Relaxed point defects in HfTi4N (C2/c)

Each is one defect in a periodic cell, named by the atoms that it adds and removes. Nearby atoms may have rearranged, and its site needn't be the most stable one. Unless it was free, the lattice is the bulk crystal's, which may come from another functional.

One N vacancy (Hf12N11Ti48), relaxed in r2SCAN:
71
Lattice="5.1329 -7.817 5.4974 5.1329 7.817 5.4974 -13.2638 0 -0.0235" pbc="T T T"
Ti -8.093 0.441 0.329
Ti -10.746 -0.406 0.849
Hf -0.382 0.518 1.366
Ti -3.265 -0.376 1.844
Ti -9.845 2.22 1.86
Ti 0.697 -2.146 2.433
Ti -5.946 0.462 2.422
Ti 0.699 3.05 2.443
N -10.696 -1.286 2.723
N -4.066 1.303 2.737
N -10.694 3.893 2.717
Ti -8.824 -0.43 3.011
Ti -2.189 2.146 3.047
Ti -2.196 -3.065 3.053
Ti 1.766 -4.835 3.641
Ti -4.863 -2.237 3.626
Ti 1.749 0.376 3.64
Ti -4.866 2.987 3.624
Hf -1.117 -5.73 4.12
Hf -7.762 -3.117 4.101
Hf -1.122 -0.516 4.107
Hf -7.746 2.095 4.112
Hf -1.127 4.7 4.108
Ti -4.017 -4.805 4.614
Ti 2.617 -2.227 4.6
Ti -4.026 0.379 4.591
Ti 2.615 2.981 4.605
Ti -4.023 5.605 4.601
Ti -6.67 -5.652 5.133
Ti -0.062 -3.07 5.184
Ti -6.687 -0.464 5.163
Ti -0.049 2.157 5.175
Ti -6.681 4.756 5.17
Ti -0.053 7.358 5.172
N 1.818 -3.901 5.497
N -4.821 -1.304 5.48
N 1.817 1.303 5.492
N -4.809 3.91 5.479
N 1.816 6.506 5.486
Ti 3.686 -4.753 5.811
Ti -2.949 -2.15 5.79
Ti 3.683 0.449 5.808
Ti -2.943 3.07 5.797
Ti 3.696 5.675 5.799
Ti 1.017 -5.585 6.379
Ti -5.606 -3 6.358
Ti 1.018 -0.376 6.378
Ti -5.604 2.227 6.369
Ti 1.017 4.833 6.383
Hf -1.884 0.511 6.847
Hf -1.909 -4.714 6.858
Hf 4.761 -2.094 6.875
Hf 4.756 3.121 6.876
Hf -1.868 5.723 6.858
Ti -4.763 -0.381 7.335
Ti 1.884 2.23 7.343
Ti -4.767 4.843 7.334
Ti 1.868 -2.973 7.35
Ti -0.799 -2.149 7.912
Ti 5.823 0.46 7.936
Ti -0.806 3.036 7.948
N 1.064 -1.287 8.243
N 7.7 1.302 8.246
N 1.066 3.891 8.237
Ti -3.698 -3.062 8.545
Ti 2.935 -0.444 8.54
Ti -3.684 2.143 8.538
Ti 6.899 -2.238 9.13
Ti 0.215 0.385 9.1
Hf -2.588 -0.498 9.598
Ti 7.75 0.374 10.102
